Relaxed surfaces of Pa4Tc7Ge6 (Im-3m)

Miller indices refer to the conventional cell with roughly a = 8.4 Å. A slab's termination, or an adsorbate's site, needn't be the most stable one. Unless it was free, the lattice is the bulk crystal's, which may come from another functional.

A (111) slab with N added as an adsorbate (36 Ge, 1 N, 24 Pa and 42 Tc atoms), relaxed in RPBE with the first 61 atoms held:
103
Lattice="11.9701 0 0 0 20.7329 0 0 0 22.8302" pbc="T T F"
Ge 4.092 16.207 7.163
Ge 7.878 16.207 7.163
Ge 5.985 19.735 7.217
Ge 0 9.161 7.309
Ge 1.912 5.792 7.397
Ge 10.058 5.792 7.397
Ge 0 17.815 7.367
Pa 0 13.619 7.571
Tc 3.342 13.831 7.706
Tc 8.628 13.831 7.706
Tc 1.539 15.841 7.687
Tc 10.431 15.841 7.687
Pa 3.06 19.044 7.74
Pa 8.91 19.044 7.74
Ge 1.943 1.101 7.809
Ge 10.027 1.101 7.809
Tc 1.411 11.278 7.782
Tc 10.559 11.278 7.782
Pa 5.985 13.825 7.753
Tc 0 20.19 7.782
Tc 4.562 1.09 7.901
Tc 7.408 1.09 7.901
Pa 5.985 3.431 7.85
Pa 2.918 8.556 7.941
Pa 9.052 8.556 7.941
Ge 4.05 11.369 7.904
Ge 7.92 11.369 7.904
Tc 4.462 5.759 7.999
Tc 7.508 5.759 7.999
Ge 5.985 7.942 7.964
Pa 0 3.449 8.142
Tc 2.716 3.506 8.099
Tc 9.254 3.506 8.099
Tc 5.985 17.339 8.586
Tc 0 6.974 8.85
Ge 0 15.822 9.72
Ge 1.859 12.752 9.79
Ge 10.111 12.752 9.79
Tc 1.47 18.204 9.788
Tc 10.5 18.204 9.788
Ge 4.145 2.418 10.049
Ge 7.825 2.418 10.049
Ge 5.985 5.518 10.047
Pa 2.998 15.53 10.026
Pa 8.973 15.53 10.026
Pa 0 0 10.165
Tc 3.074 0 10.165
Pa 5.985 0 10.165
Tc 8.896 0 10.165
Tc 4.52 7.848 10.161
Tc 7.45 7.848 10.161
Pa 0 10.366 10.165
Tc 3.004 10.366 10.165
Pa 5.985 10.366 10.165
Tc 8.966 10.366 10.165
Tc 4.52 12.885 10.169
Tc 7.45 12.885 10.169
Pa 2.998 5.203 10.305
Pa 8.973 5.203 10.305
Tc 1.47 2.529 10.542
Tc 10.5 2.529 10.542
Ge 4.169 18.309 10.296
Ge 7.801 18.309 10.296
Ge 5.985 15.206 10.368
Ge 1.86 7.98 10.542
Ge 10.111 7.98 10.542
Ge 0 4.911 10.608
Tc 0 13.751 11.499
Tc 5.985 3.425 11.744
Pa 0 17.227 12.186
Tc 2.887 17.184 12.233
Tc 9.083 17.184 12.233
Ge 5.985 12.586 12.33
Ge 4.05 9.341 12.414
Ge 7.92 9.341 12.414
Pa 2.907 12.136 12.403
Pa 9.063 12.136 12.403
Tc 4.531 19.814 12.428
Tc 7.439 19.814 12.428
Tc 4.512 14.778 12.466
Tc 7.458 14.778 12.466
Ge 1.909 19.546 12.46
Ge 10.061 19.546 12.46
Tc 0 0.524 12.552
Pa 3.031 1.641 12.581
Pa 8.939 1.641 12.581
Tc 1.532 4.881 12.645
Tc 10.438 4.881 12.645
Tc 3.347 6.887 12.631
Pa 5.985 6.875 12.586
Tc 8.623 6.887 12.631
Tc 1.411 9.449 12.554
Tc 10.559 9.449 12.554
Pa 5.985 17.576 12.7
Pa 0 7.101 12.762
Ge 1.932 14.92 12.868
Ge 10.038 14.92 12.868
Ge 0 2.902 12.969
Ge 0 11.561 13.028
Ge 5.985 1.099 13.123
Ge 4.077 4.504 13.166
Ge 7.893 4.504 13.166
N 5.985 15.633 13.502

A (111) slab with N added as an adsorbate (36 Ge, 1 N, 24 Pa and 42 Tc atoms), relaxed in RPBE with the first 61 atoms held:
103
Lattice="11.9701 0 0 0 20.7329 0 0 0 22.8302" pbc="T T F"
Ge 4.092 16.207 7.163
Ge 7.878 16.207 7.163
Ge 5.985 19.735 7.217
Ge 0 9.161 7.309
Ge 1.912 5.792 7.397
Ge 10.058 5.792 7.397
Ge 0 17.815 7.367
Pa 0 13.619 7.571
Tc 3.342 13.831 7.706
Tc 8.628 13.831 7.706
Tc 1.539 15.841 7.687
Tc 10.431 15.841 7.687
Pa 3.06 19.044 7.74
Pa 8.91 19.044 7.74
Ge 1.943 1.101 7.809
Ge 10.027 1.101 7.809
Tc 1.411 11.278 7.782
Tc 10.559 11.278 7.782
Pa 5.985 13.825 7.753
Tc 0 20.19 7.782
Tc 4.562 1.09 7.901
Tc 7.408 1.09 7.901
Pa 5.985 3.431 7.85
Pa 2.918 8.556 7.941
Pa 9.052 8.556 7.941
Ge 4.05 11.369 7.904
Ge 7.92 11.369 7.904
Tc 4.462 5.759 7.999
Tc 7.508 5.759 7.999
Ge 5.985 7.942 7.964
Pa 0 3.449 8.142
Tc 2.716 3.506 8.099
Tc 9.254 3.506 8.099
Tc 5.985 17.339 8.586
Tc 0 6.974 8.85
Ge 0 15.822 9.72
Ge 1.859 12.752 9.79
Ge 10.111 12.752 9.79
Tc 1.47 18.204 9.788
Tc 10.5 18.204 9.788
Ge 4.145 2.418 10.049
Ge 7.825 2.418 10.049
Ge 5.985 5.518 10.047
Pa 2.998 15.53 10.026
Pa 8.973 15.53 10.026
Pa 0 0 10.165
Tc 3.074 0 10.165
Pa 5.985 0 10.165
Tc 8.896 0 10.165
Tc 4.52 7.848 10.161
Tc 7.45 7.848 10.161
Pa 0 10.366 10.165
Tc 3.004 10.366 10.165
Pa 5.985 10.366 10.165
Tc 8.966 10.366 10.165
Tc 4.52 12.885 10.169
Tc 7.45 12.885 10.169
Pa 2.998 5.203 10.305
Pa 8.973 5.203 10.305
Tc 1.47 2.529 10.542
Tc 10.5 2.529 10.542
Ge 7.845 18.322 10.27
Ge 5.969 15.221 10.396
Ge 4.155 18.31 10.353
Ge 10.115 7.979 10.534
Ge 0.003 4.915 10.61
Ge 1.867 7.985 10.551
Tc 11.963 13.756 11.465
Tc 6.003 3.427 11.742
Pa 11.931 17.297 12.173
Tc 7.603 14.851 12.344
Tc 9.235 17.251 12.262
Ge 4.048 9.366 12.415
Ge 7.915 9.362 12.419
Pa 2.881 12.175 12.408
Pa 9.026 12.194 12.392
Ge 5.981 12.733 12.357
Tc 4.4 14.772 12.427
Tc 2.925 17.217 12.356
Ge 1.941 19.558 12.413
Tc 7.473 19.726 12.439
Tc 4.557 19.884 12.432
Tc 0.032 0.54 12.545
Tc 10.552 9.444 12.547
Tc 1.409 9.485 12.544
Pa 3.069 1.625 12.583
Pa 8.957 1.726 12.593
Tc 1.542 4.909 12.641
Tc 10.44 4.884 12.647
Pa 5.978 6.899 12.582
Tc 8.642 6.909 12.618
Ge 10.069 19.646 12.59
Tc 3.369 6.905 12.652
Pa 6.199 17.497 12.657
Pa 11.966 7.122 12.762
Ge 1.806 14.939 12.835
Ge 10.087 14.951 12.918
Ge 0.031 2.919 12.96
Ge 11.934 11.573 13.022
Ge 6.04 1.1 13.116
Ge 4.088 4.51 13.157
Ge 7.891 4.543 13.175
N 4.515 16.518 13.372

A (111) slab (36 Ge, 24 Pa and 42 Tc atoms), relaxed in RPBE with the first 61 atoms held:
102
Lattice="11.9701 0 0 0 20.7329 0 0 0 22.8302" pbc="T T F"
Ge 4.092 16.207 7.163
Ge 7.878 16.207 7.163
Ge 5.985 19.735 7.217
Ge 0 9.161 7.309
Ge 1.912 5.792 7.397
Ge 10.058 5.792 7.397
Ge 0 17.815 7.367
Pa 0 13.619 7.571
Tc 3.342 13.831 7.706
Tc 8.628 13.831 7.706
Tc 1.539 15.841 7.687
Tc 10.431 15.841 7.687
Pa 3.06 19.044 7.74
Pa 8.91 19.044 7.74
Ge 1.943 1.101 7.809
Ge 10.027 1.101 7.809
Tc 1.411 11.278 7.782
Tc 10.559 11.278 7.782
Pa 5.985 13.825 7.753
Tc 0 20.19 7.782
Tc 4.562 1.09 7.901
Tc 7.408 1.09 7.901
Pa 5.985 3.431 7.85
Pa 2.918 8.556 7.941
Pa 9.052 8.556 7.941
Ge 4.05 11.369 7.904
Ge 7.92 11.369 7.904
Tc 4.462 5.759 7.999
Tc 7.508 5.759 7.999
Ge 5.985 7.942 7.964
Pa 0 3.449 8.142
Tc 2.716 3.506 8.099
Tc 9.254 3.506 8.099
Tc 5.985 17.339 8.586
Tc 0 6.974 8.85
Ge 0 15.822 9.72
Ge 1.859 12.752 9.79
Ge 10.111 12.752 9.79
Tc 1.47 18.204 9.788
Tc 10.5 18.204 9.788
Ge 4.145 2.418 10.049
Ge 7.825 2.418 10.049
Ge 5.985 5.518 10.047
Pa 2.998 15.53 10.026
Pa 8.973 15.53 10.026
Pa 0 0 10.165
Tc 3.074 0 10.165
Pa 5.985 0 10.165
Tc 8.896 0 10.165
Tc 4.52 7.848 10.161
Tc 7.45 7.848 10.161
Pa 0 10.366 10.165
Tc 3.004 10.366 10.165
Pa 5.985 10.366 10.165
Tc 8.966 10.366 10.165
Tc 4.52 12.885 10.169
Tc 7.45 12.885 10.169
Pa 2.998 5.203 10.305
Pa 8.973 5.203 10.305
Tc 1.47 2.529 10.542
Tc 10.5 2.529 10.542
Ge 5.985 15.215 10.283
Ge 4.146 18.315 10.281
Ge 7.825 18.315 10.281
Ge 1.86 7.982 10.54
Ge 10.11 7.982 10.54
Ge 0 4.911 10.61
Tc 0 13.76 11.482
Tc 5.985 3.396 11.744
Tc 2.718 17.225 12.23
Tc 9.252 17.225 12.23
Pa 0 17.284 12.187
Tc 4.463 14.975 12.331
Tc 7.507 14.975 12.331
Ge 4.05 9.364 12.427
Ge 7.92 9.364 12.427
Pa 2.919 12.177 12.39
Pa 9.052 12.177 12.39
Ge 5.985 12.79 12.366
Tc 4.562 19.641 12.43
Tc 7.408 19.641 12.43
Tc 0 0.545 12.547
Tc 1.412 9.458 12.547
Tc 10.558 9.458 12.547
Pa 5.985 17.302 12.48
Ge 1.941 19.631 12.517
Ge 10.029 19.631 12.517
Pa 3.058 1.685 12.59
Pa 8.912 1.685 12.59
Tc 1.538 4.893 12.643
Tc 10.432 4.893 12.643
Tc 3.344 6.902 12.626
Pa 5.985 6.906 12.578
Tc 8.626 6.902 12.626
Pa 0 7.115 12.759
Ge 1.912 14.941 12.934
Ge 10.058 14.941 12.934
Ge 0 2.919 12.962
Ge 0 11.574 13.021
Ge 5.985 0.998 13.109
Ge 4.09 4.524 13.168
Ge 7.88 4.524 13.168
